Relaxed structures from a DFT study of Zr on W's site beside O on Se's site in free-standing monolayer 2H-WSe2

They can include metastable forms and reference structures, such as a clean host or a free molecule. Learned potentials proposed many of the starting structures, and made any amorphous part.

A slab (OSe71W35Zr), relaxed in HSE06:
108
Lattice="19.7233 0 0 -9.8616 17.0809 0 0 0 19" pbc="T T F"
Se 0 1.998 7.674
Se 3.29 1.912 7.933
Se 16.433 1.912 7.935
Se -1.67 4.787 7.897
Se 1.67 4.787 7.896
Se 0 7.625 7.93
Se 6.577 1.905 7.982
Se 9.862 1.907 7.994
Se 13.147 1.905 7.983
Se 8.223 4.747 7.987
Se 11.501 4.747 7.988
Se 4.946 4.751 7.965
Se 14.778 4.751 7.966
Se -3.294 7.604 7.955
Se 3.294 7.604 7.954
Se 6.58 7.593 7.981
Se 9.862 7.592 7.994
Se 13.144 7.593 7.982
Se -4.922 10.428 7.982
Se -1.642 10.449 7.965
Se 1.643 10.45 7.965
Se 4.922 10.429 7.982
Se 8.221 10.44 7.99
Se 11.502 10.439 7.991
Se -6.522 13.244 7.967
Se 6.522 13.244 7.968
Se -3.269 13.285 7.98
Se 0 13.291 7.978
Se 3.269 13.285 7.98
Se 9.862 13.318 8.018
Se -8.133 16.076 7.98
Se -4.886 16.129 7.974
Se -1.629 16.137 7.979
Se 1.63 16.137 7.979
Se 4.887 16.129 7.975
Se 8.133 16.076 7.98
W -1.575 2.874 9.503
W 1.575 2.875 9.502
W 3.329 0.016 9.616
W 6.598 0.003 9.642
W 13.126 0.003 9.643
W 16.395 0.016 9.617
Zr 0 0.206 9.638
W 4.906 2.855 9.622
W 14.818 2.856 9.624
W -3.284 5.701 9.606
W 0 5.706 9.56
W 3.284 5.701 9.605
W 6.575 5.697 9.642
W 13.148 5.697 9.642
W -4.924 8.531 9.638
W -1.642 8.544 9.614
W 1.642 8.544 9.614
W 4.924 8.531 9.637
W -6.562 11.372 9.648
W -3.276 11.385 9.639
W 0 11.387 9.633
W 3.276 11.385 9.639
W 6.562 11.372 9.648
W -8.116 14.193 9.647
W -4.911 14.225 9.643
W -1.635 14.24 9.644
W 1.635 14.24 9.644
W 4.911 14.225 9.643
W 8.116 14.193 9.648
W 9.862 0.003 9.65
W 8.212 2.854 9.651
W 11.512 2.854 9.651
W 9.862 5.694 9.654
W 8.214 8.543 9.651
W 11.509 8.543 9.651
W 9.862 11.396 9.654
O 0 2.054 10.526
Se 3.182 1.937 11.241
Se 16.542 1.937 11.242
Se -1.605 4.717 11.225
Se 1.606 4.716 11.224
Se 6.547 1.908 11.298
Se 9.861 1.906 11.31
Se 13.176 1.909 11.299
Se 4.908 4.748 11.284
Se 8.211 4.748 11.312
Se 11.512 4.748 11.313
Se 14.815 4.748 11.285
Se -3.268 7.579 11.285
Se 0 7.572 11.258
Se 3.268 7.578 11.285
Se 6.565 7.589 11.307
Se 9.862 7.593 11.312
Se 13.158 7.589 11.308
Se -4.912 10.421 11.303
Se -1.636 10.426 11.293
Se 1.636 10.426 11.293
Se 4.912 10.421 11.303
Se 8.216 10.439 11.313
Se 11.507 10.44 11.313
Se -6.517 13.247 11.326
Se 6.517 13.246 11.326
Se -3.269 13.281 11.306
Se 0 13.279 11.304
Se 3.269 13.281 11.306
Se 9.862 13.321 11.282
Se -8.131 16.1 11.281
Se -4.905 16.144 11.294
Se -1.636 16.135 11.313
Se 1.636 16.135 11.313
Se 4.905 16.144 11.295
Se 8.132 16.1 11.282

A slab (OSe71W35Zr, net moment 2 μB), relaxed in HSE06:
108
Lattice="19.7233 0 0 -9.8616 17.0809 0 0 0 19" pbc="T T F"
Se 0 2.009 7.677
Se 3.272 1.896 7.948
Se 16.43 1.914 7.921
Se -1.673 4.784 7.897
Se 1.667 4.814 7.874
Se -0.005 7.628 7.93
Se -4.88 16.114 7.948
Se 8.153 16.075 7.932
Se 6.572 1.904 7.975
Se 9.863 1.906 7.984
Se 13.147 1.906 7.974
Se 8.22 4.746 7.986
Se 11.501 4.748 7.983
Se 4.941 4.75 7.955
Se 14.779 4.754 7.961
Se -3.297 7.605 7.954
Se 3.295 7.607 7.957
Se 6.578 7.592 7.979
Se 9.862 7.59 7.991
Se 13.144 7.592 7.982
Se -4.926 10.43 7.98
Se -1.644 10.45 7.965
Se 4.927 10.434 7.978
Se 8.218 10.432 7.986
Se 11.505 10.434 7.99
Se 1.643 10.452 7.962
Se -6.539 13.252 7.964
Se -3.276 13.282 7.98
Se 0.002 13.29 7.973
Se 3.278 13.287 7.975
Se 6.542 13.253 7.962
Se 9.864 13.291 8.004
Se -8.144 16.081 7.961
Se -1.63 16.136 7.977
Se 1.636 16.136 7.972
Se 4.905 16.132 7.963
W -1.576 2.859 9.498
W 1.541 2.924 9.49
W 6.583 0 9.634
W 9.866 0.006 9.642
W 13.137 0.003 9.631
W 16.416 0.025 9.6
Zr -0.03 0.16 9.614
W 8.213 2.846 9.644
W 4.902 2.858 9.614
W 11.511 2.853 9.644
W 14.817 2.855 9.615
W -3.284 5.703 9.605
W 0.003 5.706 9.559
W 3.282 5.693 9.601
W 6.566 5.694 9.638
W 13.149 5.694 9.64
W -4.925 8.533 9.638
W -1.646 8.544 9.614
W 1.639 8.547 9.613
W 4.927 8.536 9.636
W 8.213 8.538 9.649
W -6.562 11.378 9.647
W -3.281 11.382 9.638
W 0.001 11.39 9.631
W 3.28 11.387 9.635
W 6.566 11.377 9.644
W -8.147 14.185 9.642
W -4.922 14.233 9.639
W -1.634 14.237 9.639
W 1.639 14.24 9.637
W 4.924 14.23 9.633
W 8.15 14.198 9.636
W -6.499 17.05 9.613
W 9.861 5.693 9.65
W 11.509 8.538 9.651
W 9.858 11.381 9.65
O 0.023 2.054 10.517
Se 3.165 1.916 11.207
Se 16.539 1.929 11.235
Se -1.606 4.706 11.221
Se 1.603 4.729 11.236
Se 6.542 1.907 11.289
Se 9.863 1.903 11.305
Se 13.178 1.906 11.29
Se 4.903 4.742 11.283
Se 8.208 4.743 11.304
Se 11.511 4.745 11.308
Se 14.815 4.744 11.281
Se -3.271 7.578 11.286
Se -0.003 7.574 11.258
Se 3.269 7.579 11.278
Se 6.563 7.586 11.305
Se 9.86 7.589 11.311
Se 13.158 7.586 11.307
Se -4.916 10.424 11.304
Se -1.636 10.429 11.291
Se 1.638 10.431 11.291
Se 4.917 10.428 11.3
Se 8.212 10.435 11.312
Se 11.508 10.436 11.311
Se -6.537 13.261 11.323
Se -3.275 13.282 11.298
Se 0.004 13.283 11.3
Se 3.28 13.287 11.297
Se 6.539 13.265 11.315
Se 9.86 13.303 11.283
Se -8.148 16.117 11.295
Se -4.898 16.131 11.309
Se -1.636 16.137 11.301
Se 1.645 16.137 11.303
Se 8.153 16.111 11.304
Se 4.929 16.151 11.28

A slab (OSe71W35Zr), relaxed in HSE06:
108
Lattice="19.7233 0 0 -9.8616 17.0809 0 0 0 19" pbc="T T F"
Se -0.004 2.016 7.677
Se 3.272 1.898 7.949
Se 16.429 1.913 7.926
Se -1.675 4.788 7.9
Se 1.667 4.814 7.88
Se -0.005 7.63 7.934
Se 8.144 16.074 7.942
Se 6.574 1.903 7.979
Se 9.863 1.906 7.989
Se 13.146 1.907 7.98
Se 8.221 4.746 7.989
Se 11.501 4.748 7.989
Se 4.942 4.75 7.958
Se 14.778 4.754 7.967
Se -3.297 7.606 7.959
Se 3.295 7.609 7.96
Se 6.579 7.593 7.983
Se 9.862 7.591 7.995
Se 13.143 7.593 7.987
Se -4.926 10.43 7.985
Se 4.925 10.433 7.981
Se 8.219 10.433 7.992
Se 11.505 10.434 7.994
Se -1.644 10.45 7.97
Se 1.643 10.452 7.967
Se -6.537 13.25 7.974
Se -3.273 13.28 7.983
Se 0.002 13.29 7.978
Se 3.276 13.286 7.98
Se 6.538 13.252 7.969
Se 9.86 13.293 8.006
Se -8.141 16.082 7.973
Se -4.876 16.113 7.956
Se -1.627 16.135 7.981
Se 1.635 16.136 7.977
Se 4.898 16.131 7.967
W -1.574 2.866 9.5
W 1.547 2.922 9.494
W 6.588 0.001 9.638
W 9.866 0.005 9.647
W 13.135 0.003 9.637
W 16.406 0.022 9.605
Zr -0.036 0.163 9.618
W 8.212 2.848 9.648
W 4.901 2.855 9.618
W 11.51 2.853 9.649
W 14.817 2.855 9.62
W -3.285 5.704 9.61
W 0.001 5.708 9.561
W 3.284 5.696 9.604
W 6.567 5.694 9.641
W 13.149 5.695 9.645
W -4.925 8.534 9.643
W -1.646 8.544 9.619
W 1.639 8.546 9.617
W 4.927 8.536 9.639
W -3.28 11.382 9.643
W 0.001 11.389 9.636
W 3.28 11.386 9.64
W 6.563 11.374 9.649
W -8.151 14.189 9.647
W -4.914 14.23 9.643
W -1.634 14.236 9.644
W 1.638 14.24 9.643
W 4.92 14.231 9.639
W 8.15 14.193 9.641
W -6.501 17.054 9.616
W 9.861 5.693 9.655
W 8.214 8.538 9.654
W 11.507 8.539 9.656
W -6.562 11.373 9.652
W 9.86 11.385 9.655
O 0.025 2.054 10.51
Se 3.166 1.919 11.213
Se 16.54 1.93 11.238
Se -1.607 4.709 11.225
Se 1.605 4.731 11.235
Se 6.543 1.907 11.293
Se 9.862 1.904 11.31
Se 13.177 1.907 11.295
Se 4.904 4.742 11.285
Se 8.208 4.744 11.309
Se 11.511 4.745 11.314
Se 14.815 4.744 11.287
Se -3.271 7.579 11.292
Se -0.003 7.574 11.262
Se 3.27 7.579 11.282
Se 6.563 7.586 11.309
Se 9.86 7.59 11.316
Se 13.157 7.587 11.311
Se -4.916 10.424 11.31
Se -1.636 10.428 11.296
Se 1.638 10.43 11.296
Se 4.916 10.426 11.306
Se 8.213 10.436 11.315
Se 11.508 10.437 11.316
Se -6.534 13.259 11.323
Se -3.272 13.28 11.305
Se 0.003 13.282 11.305
Se 3.278 13.286 11.303
Se 6.535 13.262 11.317
Se 9.857 13.304 11.29
Se -8.144 16.116 11.289
Se -4.893 16.131 11.309
Se -1.635 16.136 11.307
Se 1.644 16.137 11.309
Se 4.922 16.149 11.287
Se 8.143 16.109 11.301

A slab (OSe71W35Zr, charge +2), relaxed in HSE06:
108
Lattice="19.7233 0 0 -9.8616 17.0809 0 0 0 19" pbc="T T F"
Se 0.001 2.013 7.674
Se 1.667 4.831 7.846
Se 3.266 1.886 7.934
Se 16.425 1.915 7.913
Se 4.946 4.749 7.939
Se -1.679 4.789 7.881
Se 14.777 4.755 7.947
Se -3.301 7.61 7.932
Se -0.005 7.636 7.911
Se 3.296 7.61 7.939
Se -1.645 10.45 7.946
Se 1.641 10.457 7.94
Se 6.527 13.248 7.947
Se -4.865 16.111 7.941
Se 6.571 1.907 7.966
Se 9.867 1.908 7.968
Se 13.143 1.905 7.961
Se 8.221 4.744 7.971
Se 11.498 4.75 7.967
Se 6.579 7.595 7.957
Se 9.864 7.591 7.976
Se 13.141 7.589 7.964
Se -4.924 10.427 7.968
Se 4.928 10.433 7.962
Se 8.221 10.433 7.973
Se 11.501 10.436 7.978
Se -6.525 13.239 7.952
Se -3.272 13.282 7.97
Se 0.004 13.291 7.955
Se 3.271 13.286 7.959
Se 9.869 13.31 8.001
Se -8.134 16.081 8.001
Se -1.627 16.136 7.966
Se 1.63 16.139 7.956
Se 4.897 16.135 7.957
Se 8.148 16.072 7.958
W -1.576 2.865 9.487
W 1.556 2.956 9.47
W 0 5.71 9.54
W 6.588 0.006 9.627
W 9.866 0.01 9.631
W 13.126 0.003 9.622
W 16.409 0.028 9.599
W 8.216 2.843 9.633
W 4.885 2.851 9.603
W 11.511 2.859 9.633
W 14.811 2.855 9.606
W -3.285 5.715 9.589
W 3.284 5.688 9.582
W 6.567 5.702 9.623
W 9.86 5.694 9.637
W 13.146 5.693 9.627
W -1.649 8.543 9.597
W 4.93 8.534 9.619
W 8.211 8.535 9.636
W 11.512 8.541 9.638
W 14.795 8.528 9.624
W 1.639 8.556 9.595
W -6.565 11.371 9.638
W -3.275 11.38 9.626
W -0.001 11.39 9.616
W 3.275 11.383 9.62
W 6.57 11.378 9.631
W 9.857 11.394 9.642
W -8.113 14.174 9.644
W -4.922 14.231 9.633
W -1.627 14.234 9.628
W 1.637 14.243 9.625
W 4.914 14.227 9.624
W 8.125 14.178 9.633
W -6.474 17.044 9.618
Zr -0.044 0.188 9.652
O 0.047 2.077 10.493
Se 3.155 1.916 11.204
Se 16.534 1.941 11.232
Se -1.609 4.717 11.205
Se 1.603 4.748 11.222
Se -0.001 7.58 11.241
Se 6.542 1.914 11.279
Se 9.867 1.907 11.298
Se 13.171 1.907 11.283
Se 4.904 4.747 11.268
Se 8.207 4.745 11.293
Se 11.508 4.749 11.3
Se 14.816 4.749 11.269
Se -3.272 7.583 11.277
Se 3.269 7.579 11.26
Se 6.562 7.588 11.297
Se 9.861 7.59 11.3
Se 13.156 7.583 11.298
Se -4.911 10.417 11.293
Se -1.634 10.425 11.281
Se 1.635 10.432 11.28
Se 4.915 10.425 11.286
Se 8.212 10.431 11.301
Se 11.504 10.434 11.303
Se -6.515 13.238 11.326
Se 6.516 13.249 11.313
Se -3.267 13.278 11.29
Se 0.007 13.28 11.291
Se 3.271 13.282 11.288
Se 9.863 13.311 11.279
Se -8.121 16.099 11.277
Se -4.871 16.125 11.312
Se -1.63 16.136 11.293
Se 1.638 16.137 11.297
Se 4.911 16.149 11.274
Se 8.127 16.087 11.285

A slab (OSe71W35Zr, charge -1, net moment 1 μB), relaxed in r2SCAN+rVV10:
108
Lattice="19.7951 0 0 -9.8975 17.143 0 0 0 19" pbc="T T F"
Se 0 2.006 7.67
Se 3.296 1.915 7.939
Se 16.5 1.916 7.94
Se -1.674 4.803 7.905
Se 1.674 4.803 7.904
Se 0 7.65 7.944
Se -8.177 16.135 7.945
Se 8.176 16.135 7.946
Se 6.597 1.91 7.988
Se 9.898 1.911 8
Se 13.199 1.91 7.989
Se 4.959 4.767 7.974
Se 8.251 4.763 7.999
Se 11.545 4.763 7.999
Se 14.836 4.767 7.975
Se -3.305 7.631 7.97
Se 3.305 7.631 7.969
Se 6.602 7.62 7.995
Se 9.898 7.618 8.005
Se 13.194 7.62 7.996
Se -4.942 10.469 7.992
Se -1.649 10.487 7.979
Se 1.65 10.487 7.979
Se 4.942 10.47 7.992
Se 8.248 10.474 8.002
Se 11.547 10.474 8.002
Se -6.566 13.303 7.982
Se -3.287 13.332 7.989
Se 0 13.337 7.988
Se 3.288 13.332 7.99
Se 6.566 13.303 7.982
Se 9.897 13.343 8.011
Se -4.915 16.185 7.972
Se -1.639 16.193 7.988
Se 1.64 16.193 7.989
Se 4.915 16.185 7.973
W -1.564 2.878 9.509
W 1.565 2.878 9.507
W 3.327 0.005 9.614
W 6.61 0 9.648
W 13.185 0 9.65
W 16.468 0.006 9.615
Zr 0 0.166 9.605
W 4.921 2.862 9.63
W 14.875 2.862 9.632
W -3.292 5.719 9.621
W 0 5.723 9.574
W 3.293 5.719 9.62
W -1.647 8.574 9.631
W 1.647 8.573 9.631
W 0 11.43 9.648
W 9.898 0.001 9.659
W 8.241 2.859 9.661
W 11.555 2.859 9.661
W 6.594 5.714 9.655
W 9.898 5.713 9.667
W 13.201 5.714 9.656
W -4.94 8.565 9.654
W 4.941 8.565 9.654
W 8.245 8.571 9.666
W 11.55 8.571 9.666
W -6.585 11.416 9.661
W -3.291 11.427 9.654
W 3.292 11.427 9.654
W 6.586 11.417 9.662
W 9.898 11.43 9.665
W -8.189 14.256 9.65
W -4.935 14.283 9.651
W -1.643 14.289 9.655
W 1.644 14.289 9.656
W 4.936 14.283 9.651
W 8.189 14.256 9.651
O 0 2.052 10.537
Se 3.183 1.929 11.242
Se 16.613 1.93 11.244
Se -1.608 4.721 11.243
Se 1.609 4.721 11.242
Se 6.565 1.911 11.309
Se 9.898 1.908 11.323
Se 13.23 1.911 11.31
Se 4.922 4.757 11.3
Se 8.239 4.76 11.326
Se 11.556 4.761 11.327
Se 14.873 4.757 11.301
Se -3.28 7.604 11.304
Se 0 7.596 11.278
Se 3.28 7.604 11.303
Se 6.588 7.614 11.324
Se 9.898 7.618 11.33
Se 13.207 7.615 11.324
Se -4.934 10.465 11.322
Se -1.643 10.466 11.311
Se 1.643 10.466 11.311
Se 4.934 10.465 11.322
Se 8.245 10.478 11.328
Se 11.551 10.478 11.329
Se -6.566 13.316 11.328
Se -3.29 13.334 11.319
Se 0 13.33 11.319
Se 3.291 13.333 11.319
Se 6.566 13.316 11.329
Se 9.898 13.357 11.302
Se -8.19 16.18 11.307
Se -4.942 16.205 11.304
Se -1.649 16.194 11.322
Se 1.649 16.194 11.323
Se 4.942 16.204 11.305
Se 8.19 16.18 11.308

A slab (OSe71W35Zr, charge -1, net moment 1 μB), relaxed in HSE06:
108
Lattice="19.7233 0 0 -9.8616 17.0809 0 0 0 19" pbc="T T F"
Se 0 1.997 7.676
Se 3.286 1.911 7.937
Se 16.438 1.911 7.938
Se -1.667 4.783 7.905
Se 1.667 4.783 7.905
Se 0 7.622 7.943
Se -8.149 16.076 7.947
Se 8.148 16.076 7.948
Se 6.574 1.904 7.986
Se 9.862 1.904 7.999
Se 13.15 1.904 7.987
Se 8.221 4.746 7.997
Se 11.502 4.746 7.997
Se 4.942 4.752 7.972
Se 14.781 4.752 7.973
Se -3.293 7.602 7.968
Se 3.293 7.603 7.967
Se 6.578 7.593 7.993
Se 9.862 7.591 8.003
Se 13.146 7.593 7.993
Se -4.924 10.431 7.991
Se -1.643 10.449 7.977
Se 1.643 10.449 7.977
Se 4.924 10.431 7.991
Se 8.218 10.436 7.999
Se 11.505 10.436 7.999
Se -6.539 13.254 7.976
Se -3.275 13.285 7.987
Se 0 13.29 7.986
Se 3.276 13.285 7.988
Se 6.539 13.254 7.977
Se 9.862 13.297 8.014
Se -4.9 16.128 7.973
Se -1.634 16.135 7.986
Se 1.634 16.135 7.987
Se 4.9 16.128 7.973
W -1.564 2.866 9.508
W 1.565 2.866 9.507
W 3.315 0.012 9.611
W 6.586 0.001 9.644
W 13.137 0.001 9.644
W 16.409 0.012 9.611
Zr 0 0.175 9.607
W 4.905 2.855 9.626
W 14.818 2.855 9.626
W -3.281 5.698 9.616
W 0 5.702 9.571
W 3.281 5.698 9.615
W 6.572 5.695 9.65
W -4.923 8.534 9.648
W -1.641 8.543 9.626
W 1.641 8.543 9.626
W 4.923 8.534 9.648
W -3.279 11.386 9.648
W 0 11.388 9.643
W 3.279 11.386 9.648
W -8.149 14.201 9.646
W -4.918 14.23 9.646
W -1.638 14.238 9.65
W 4.918 14.23 9.646
W 8.149 14.201 9.646
W 9.862 0.002 9.654
W 8.211 2.85 9.655
W 11.512 2.85 9.656
W 9.862 5.693 9.661
W 13.152 5.695 9.65
W 8.215 8.541 9.661
W 11.509 8.541 9.661
W -6.562 11.376 9.656
W 6.562 11.376 9.656
W 9.862 11.386 9.659
W 1.638 14.238 9.65
O 0 2.043 10.535
Se 3.177 1.927 11.237
Se 16.546 1.927 11.238
Se -1.604 4.705 11.235
Se 1.604 4.705 11.235
Se 6.543 1.905 11.3
Se 9.862 1.902 11.314
Se 13.18 1.905 11.301
Se 4.906 4.742 11.292
Se 8.21 4.744 11.318
Se 11.514 4.744 11.318
Se 14.817 4.742 11.292
Se -3.268 7.576 11.294
Se 0 7.568 11.269
Se 3.268 7.576 11.294
Se 6.564 7.588 11.315
Se 9.862 7.591 11.321
Se 13.159 7.588 11.315
Se -4.915 10.427 11.312
Se -1.637 10.428 11.302
Se 1.637 10.428 11.302
Se 4.915 10.426 11.312
Se 8.214 10.44 11.32
Se 11.509 10.44 11.32
Se -6.538 13.265 11.324
Se -3.278 13.286 11.31
Se 0 13.282 11.31
Se 3.278 13.286 11.31
Se 6.538 13.265 11.324
Se 9.862 13.31 11.289
Se -8.158 16.117 11.303
Se -4.926 16.147 11.295
Se -1.643 16.136 11.314
Se 1.643 16.136 11.314
Se 4.926 16.147 11.295
Se 8.158 16.117 11.303

A slab (OSe71W35Zr, charge -2), relaxed in r2SCAN+rVV10:
108
Lattice="19.7951 0 0 -9.8975 17.143 0 0 0 19" pbc="T T F"
Se -0.002 1.996 7.676
Se 3.289 1.915 7.941
Se 16.506 1.916 7.946
Se -1.669 4.795 7.915
Se 1.669 4.795 7.913
Se -8.19 16.141 7.91
Se 8.184 16.14 7.912
Se 6.595 1.906 7.98
Se 9.899 1.907 7.992
Se 13.203 1.908 7.985
Se 4.954 4.766 7.971
Se 8.249 4.762 7.991
Se 11.548 4.762 7.994
Se 14.842 4.766 7.977
Se -3.302 7.626 7.975
Se 0 7.643 7.951
Se 3.302 7.628 7.971
Se 6.599 7.621 7.989
Se 9.898 7.62 7.996
Se 13.197 7.62 7.992
Se -4.944 10.473 7.988
Se -1.65 10.483 7.98
Se 1.65 10.483 7.98
Se 4.945 10.474 7.987
Se 8.246 10.476 7.994
Se 11.549 10.476 7.994
Se -6.586 13.318 7.981
Se -3.294 13.33 7.984
Se 0.001 13.333 7.984
Se 3.294 13.331 7.985
Se 6.586 13.318 7.981
Se 9.896 13.332 7.991
Se -4.926 16.183 7.962
Se -1.642 16.188 7.983
Se 1.644 16.19 7.984
Se 4.925 16.185 7.967
W -1.553 2.869 9.518
W 1.554 2.867 9.515
W 16.477 -0.001 9.61
Zr -0.001 0.125 9.578
W 4.923 2.862 9.625
W 14.874 2.863 9.632
W -3.29 5.716 9.627
W 0 5.719 9.585
W 3.293 5.716 9.622
W 6.592 5.713 9.648
W -1.646 8.572 9.635
W 1.647 8.571 9.634
W 4.94 8.569 9.649
W -3.294 11.426 9.65
W 0 11.428 9.646
W 3.294 11.426 9.65
W -8.232 14.266 9.64
W -4.941 14.286 9.643
W -1.646 14.284 9.649
W 4.942 14.286 9.646
W 8.231 14.266 9.641
W -6.58 17.14 9.605
W -3.294 17.139 9.64
W 3.294 17.14 9.644
W 9.898 -0.002 9.652
W 8.241 2.856 9.652
W 11.555 2.857 9.654
W 9.898 5.713 9.657
W 13.203 5.714 9.652
W -4.94 8.569 9.652
W 8.245 8.571 9.657
W 11.55 8.571 9.658
W -6.586 11.424 9.654
W 6.586 11.424 9.654
W 9.898 11.43 9.655
W 1.646 14.285 9.65
O 0 2.04 10.549
Se 3.185 1.92 11.234
Se 16.612 1.921 11.241
Se 1.613 4.714 11.25
Se 6.566 1.906 11.301
Se 9.897 1.905 11.315
Se 13.228 1.907 11.306
Se -1.608 4.714 11.254
Se 4.926 4.753 11.297
Se 8.24 4.759 11.316
Se 11.554 4.76 11.318
Se 14.87 4.756 11.302
Se -3.283 7.605 11.305
Se 0.001 7.595 11.283
Se 3.284 7.603 11.302
Se 6.59 7.615 11.315
Se 9.897 7.619 11.32
Se 13.205 7.617 11.318
Se -4.939 10.472 11.317
Se -1.645 10.469 11.309
Se 1.646 10.468 11.308
Se 4.939 10.47 11.317
Se 8.245 10.479 11.318
Se 11.55 10.48 11.319
Se -6.59 13.334 11.313
Se -3.298 13.335 11.312
Se 0 13.33 11.314
Se 3.298 13.334 11.313
Se 6.59 13.333 11.316
Se 9.897 13.349 11.304
Se -8.212 16.198 11.321
Se -4.954 16.203 11.297
Se -1.652 16.191 11.312
Se 1.651 16.191 11.314
Se 4.954 16.203 11.3
Se 8.211 16.197 11.324

A slab (OSe71W35Zr, charge -2), relaxed in HSE06:
108
Lattice="19.7233 0 0 -9.8616 17.0809 0 0 0 19" pbc="T T F"
Se -0.001 1.991 7.678
Se 3.279 1.909 7.942
Se 16.444 1.909 7.944
Se -1.664 4.778 7.914
Se 1.664 4.777 7.913
Se -8.159 16.081 7.91
Se 8.155 16.08 7.91
Se 6.572 1.901 7.985
Se 9.863 1.902 7.999
Se 13.153 1.903 7.988
Se 8.22 4.746 8
Se 11.504 4.747 8.001
Se 4.939 4.75 7.975
Se 14.785 4.752 7.977
Se -3.291 7.601 7.976
Se 0 7.619 7.952
Se 3.292 7.601 7.974
Se 6.576 7.594 7.998
Se 9.862 7.593 8.006
Se 13.148 7.595 7.999
Se -4.927 10.436 7.994
Se -1.644 10.447 7.983
Se 1.644 10.447 7.983
Se 4.927 10.436 7.993
Se 8.216 10.437 8.002
Se 11.507 10.437 8.003
Se -6.563 13.269 7.985
Se -3.282 13.283 7.989
Se 0 13.287 7.989
Se 3.282 13.283 7.989
Se 6.562 13.269 7.986
Se 9.861 13.281 7.994
Se -4.907 16.124 7.966
Se -1.636 16.131 7.988
Se 1.638 16.132 7.989
Se 4.907 16.125 7.968
W -1.552 2.858 9.512
W 1.551 2.857 9.512
W 3.306 0.001 9.602
W 13.145 -0.001 9.642
W 16.416 0.001 9.605
Zr -0.001 0.125 9.573
W 4.906 2.853 9.624
W 14.819 2.855 9.627
W -3.279 5.696 9.622
W 0 5.7 9.579
W 3.28 5.695 9.62
W -1.64 8.542 9.633
W 1.641 8.541 9.632
W 0 11.388 9.646
W -8.204 14.213 9.638
W -4.924 14.235 9.643
W -1.64 14.234 9.65
W 4.923 14.235 9.644
W 8.203 14.213 9.638
W -3.282 17.078 9.641
W 9.862 0 9.653
W 8.211 2.847 9.655
W 11.513 2.848 9.656
W 6.569 5.693 9.652
W 9.861 5.693 9.663
W 13.155 5.694 9.654
W -4.922 8.539 9.653
W 4.922 8.538 9.651
W 8.215 8.54 9.662
W 11.508 8.54 9.663
W -6.562 11.383 9.657
W -3.283 11.386 9.651
W 3.282 11.386 9.651
W 6.561 11.382 9.656
W 9.861 11.389 9.658
W 1.641 14.234 9.65
O -0.001 2.03 10.538
Se 3.174 1.914 11.227
Se 16.549 1.914 11.23
Se -1.603 4.698 11.243
Se 1.605 4.697 11.241
Se 6.541 1.9 11.298
Se 9.862 1.899 11.313
Se 13.183 1.901 11.3
Se 4.905 4.736 11.293
Se 8.209 4.742 11.316
Se 11.514 4.743 11.317
Se 14.819 4.738 11.295
Se -3.269 7.576 11.298
Se 0.001 7.567 11.276
Se 3.27 7.575 11.297
Se 6.564 7.588 11.315
Se 9.861 7.592 11.322
Se 13.159 7.589 11.316
Se -4.921 10.435 11.315
Se -1.639 10.43 11.304
Se 1.639 10.429 11.304
Se 4.921 10.433 11.315
Se 8.214 10.443 11.318
Se 11.508 10.444 11.318
Se -6.568 13.289 11.309
Se -3.287 13.288 11.309
Se 0 13.283 11.31
Se 3.287 13.287 11.309
Se 6.568 13.288 11.309
Se 9.861 13.303 11.3
Se -8.181 16.139 11.314
Se -4.939 16.147 11.291
Se -1.647 16.134 11.309
Se 1.647 16.134 11.31
Se 4.939 16.147 11.293
Se 8.179 16.138 11.315
